Relaxed surfaces of SnZr4C4Pb2Hf2 (R3m)

Miller indices refer to the conventional cell with roughly a = 3.4 Å, c = 70.1 Å. A slab's termination, or an adsorbate's site, needn't be the most stable one. Unless it was free, the lattice is the bulk crystal's, which may come from another functional.

A (0001) slab (4 C, 2 Hf, 2 Pb, 1 Sn and 4 Zr atoms), relaxed in r2SCAN with the first 7 atoms held:
13
Lattice="3.3547 0 0 -1.6774 2.9053 0 0 0 35.1952" pbc="T T F"
Hf 0 0 12.629
C 0 1.937 13.91
Hf 1.677 0.968 15.188
C 0 0 16.601
Zr 0 1.937 17.78
Sn 1.677 0.968 20.203
Zr 0 1.937 22.64
Pb 0 0 7.323
Zr 0 1.937 10.039
C 1.677 0.968 11.204
C 0 0 23.888
Zr 1.677 0.968 25.126
Pb 0 1.937 27.845

A (10-14) slab (16 C, 8 Hf, 8 Pb, 4 Sn and 16 Zr atoms), relaxed in r2SCAN with the first 25 atoms held:
52
Lattice="3.3547 0 0 0 23.6721 0 0 0 29.1626" pbc="T T F"
C 0 19.799 11.743
Zr 0 4.874 12.255
Hf 0 15.881 12.393
Zr 1.677 21.121 12.505
C 1.677 17.303 13.139
Sn 0 23.669 13.064
Pb 0 10.821 13.232
C 1.677 3.794 13.416
Pb 0 7.705 13.749
Zr 1.677 13.489 13.771
Hf 0 18.722 13.885
C 0 14.8 14.535
Zr 0 2.718 14.576
C 1.677 20.275 14.609
Zr 1.677 5.349 15.121
Hf 1.677 16.356 15.259
Zr 0 21.596 15.371
Sn 1.677 0.472 15.93
C 0 17.778 16.005
Pb 1.677 11.296 16.098
C 0 4.27 16.282
Pb 1.677 8.181 16.615
Zr 0 13.965 16.637
Hf 1.677 19.197 16.751
C 1.677 15.276 17.401
Pb 0 9.957 7.344
Pb 0 6.715 7.864
Zr 1.677 12.653 8.165
C 0 13.93 8.796
Zr 1.677 4.446 9.496
Hf 1.677 15.417 9.709
Pb 1.677 10.329 10.252
C 0 16.864 10.305
C 0 3.321 10.483
Pb 1.677 7.234 10.795
Zr 0 12.978 10.942
Hf 1.677 18.251 11.134
Zr 1.677 2.278 11.698
C 1.677 14.367 11.677
Zr 1.677 3.169 17.402
C 0 20.704 17.469
Zr 0 5.775 17.996
Hf 0 16.831 18.013
Zr 1.677 22.077 18.192
Sn 0 0.929 18.816
C 1.677 18.21 18.841
C 1.677 4.732 19.186
Hf 0 19.666 19.446
Zr 0 3.584 20.173
C 1.677 21.149 20.336
Zr 0 22.463 20.949
Sn 1.677 1.366 21.646

A (10-17) slab (16 C, 8 Hf, 8 Pb, 4 Sn and 16 Zr atoms), relaxed in r2SCAN with the first 26 atoms held:
52
Lattice="3.3547 0 0 -1.6774 24.317 0 0 0 29.1791" pbc="T T F"
Zr 1.677 3.934 11.931
Hf 1.677 17.878 11.917
Pb 1.677 9.955 12.2
Zr 0 12.669 12.421
C 0 19.506 12.453
C 1.677 14.061 13.025
Pb 1.677 6.923 13.08
Zr 1.677 20.908 13.054
C 0 3 13.211
Sn 0 23.504 13.309
Hf 0 15.691 13.56
C 1.677 17.191 14.133
Zr 1.677 2.068 14.489
Zr 0 4.744 14.721
Hf 0 18.688 14.707
Pb 0 10.765 14.99
Zr 1.677 13.479 15.211
C 1.677 20.316 15.243
C 0 14.871 15.815
Zr 0 21.718 15.844
Pb 0 7.733 15.87
C 1.677 3.81 16.001
Sn -1.677 24.314 16.099
Hf 1.677 16.501 16.35
C 0 18.001 16.923
Zr 0 2.878 17.28
Pb 1.677 4.88 7.175
Zr 0 3.059 9.267
Pb 0 9.277 9.277
Zr 1.677 11.998 9.733
Pb 0 6.08 9.978
C 0 13.349 10.2
C 1.677 2.13 10.433
Hf 1.677 14.899 10.932
C 0 16.425 11.331
Zr 0 1.261 11.746
Hf 1.677 19.52 17.429
Zr 1.677 5.523 17.535
Pb 1.677 11.521 17.875
Zr 0 14.331 18.014
C 0 21.09 18.015
C 1.677 15.69 18.565
Zr 1.677 22.535 18.577
C 0 4.639 18.845
Sn 1.677 0.804 18.914
Hf 0 17.329 19.015
C 1.677 18.778 19.663
Zr 1.677 3.614 19.965
Hf 0 20.292 20.09
C 1.677 21.867 20.812
Zr 0 23.239 21.275
Sn 0 1.562 21.669

A (10-11) slab (16 C, 8 Hf, 8 Pb, 4 Sn and 16 Zr atoms), relaxed in r2SCAN with the first 31 atoms held:
52
Lattice="3.3547 0 0 -1.6774 23.3731 0 0 0 30.9227" pbc="T T F"
Hf 0 18.48 12.019
C 0 14.508 12.184
C 0 3.843 12.626
C 1.677 19.932 12.928
Hf 1.677 15.964 13.093
Pb 1.677 10.839 13.306
Pb 1.677 7.684 13.436
Zr 1.677 2.633 13.646
Zr 0 21.15 13.847
C 0 17.283 14.008
Zr 0 13.421 14.168
Zr 0 5.177 14.51
Sn 0 0.238 14.714
Hf 1.677 18.6 14.922
C 1.677 14.629 15.087
C 1.677 3.963 15.529
C 0 20.053 15.831
Hf 0 16.084 15.996
Pb 0 10.959 16.208
Pb 0 7.804 16.339
Zr 0 2.753 16.549
Zr 1.677 21.271 16.75
C 1.677 17.404 16.91
Zr 1.677 13.541 17.07
Zr 1.677 5.297 17.412
Sn 1.677 0.358 17.617
Hf 0 18.721 17.825
C 0 14.749 17.99
C 0 4.084 18.432
C 1.677 20.173 18.734
Hf 1.677 16.204 18.899
Pb 1.677 10.878 7.17
Zr 0 13.362 8.447
C 1.677 14.496 9.319
Pb 0 10.649 10.092
Pb 0 7.435 10.377
Hf 0 15.81 10.377
C 1.677 17.203 11.116
Zr 1.677 13.218 11.274
Zr 1.677 5.062 11.753
Zr 1.677 2.843 19.407
Pb 1.677 7.94 19.372
Zr 0 21.422 19.616
C 0 17.486 19.815
Zr 0 5.309 20.337
Sn 0 0.457 20.547
Hf 1.677 18.89 20.571
C 1.677 4.123 21.403
C 0 20.231 21.63
Zr 0 2.884 22.242
Zr 1.677 21.46 22.409
Sn 1.677 0.522 23.451

A (1 0 -1 10) slab (16 C, 8 Hf, 8 Pb, 4 Sn and 16 Zr atoms), relaxed in r2SCAN with the first 30 atoms held:
52
Lattice="3.3547 0 0 0 25.2814 0 0 0 29.5326" pbc="T T F"
C 0 12.523 12.025
Zr 0 2.338 12.055
Zr 1.677 24.933 12.12
Hf 1.677 14.202 12.377
C 0 15.756 12.781
Pb 0 5.434 12.867
Hf 1.677 17.308 13.185
C 1.677 1.55 13.43
C 0 18.984 13.539
Sn 0 23.053 13.948
Zr 1.677 20.444 13.982
Pb 1.677 9.464 14.341
Zr 0 12.185 14.261
Zr 1.677 3.45 14.738
C 1.677 13.636 14.708
Zr 0 0.765 14.804
Hf 0 15.315 15.06
C 1.677 16.869 15.464
Pb 1.677 6.547 15.551
Hf 0 18.421 15.869
C 0 2.663 16.113
C 1.677 20.097 16.222
Sn 1.677 24.166 16.632
Zr 0 21.557 16.665
Zr 1.677 13.298 16.945
Pb 0 10.577 17.025
Zr 0 4.563 17.422
C 0 14.749 17.392
Zr 1.677 1.878 17.487
Hf 1.677 16.428 17.744
Pb 0 2.819 7.267
Zr 1.677 1.156 9.474
Pb 1.677 4.267 9.893
C 0 0.388 10.735
Pb 0 8.373 11.537
Zr 1.677 11.122 11.67
C 0 17.975 18.121
Hf 1.677 19.548 18.473
C 1.677 3.82 18.824
C 0 21.17 18.888
Sn 0 0.003 19.341
Zr 1.677 22.67 19.288
Zr 0 14.457 19.636
Pb 1.677 11.656 19.758
C 1.677 15.871 20.028
Zr 0 2.928 20.055
Hf 0 17.546 20.287
C 1.677 19.057 20.776
Hf 0 20.605 21.035
C 1.677 22.257 21.582
Zr 0 23.669 21.892
Sn 1.677 1.068 21.977
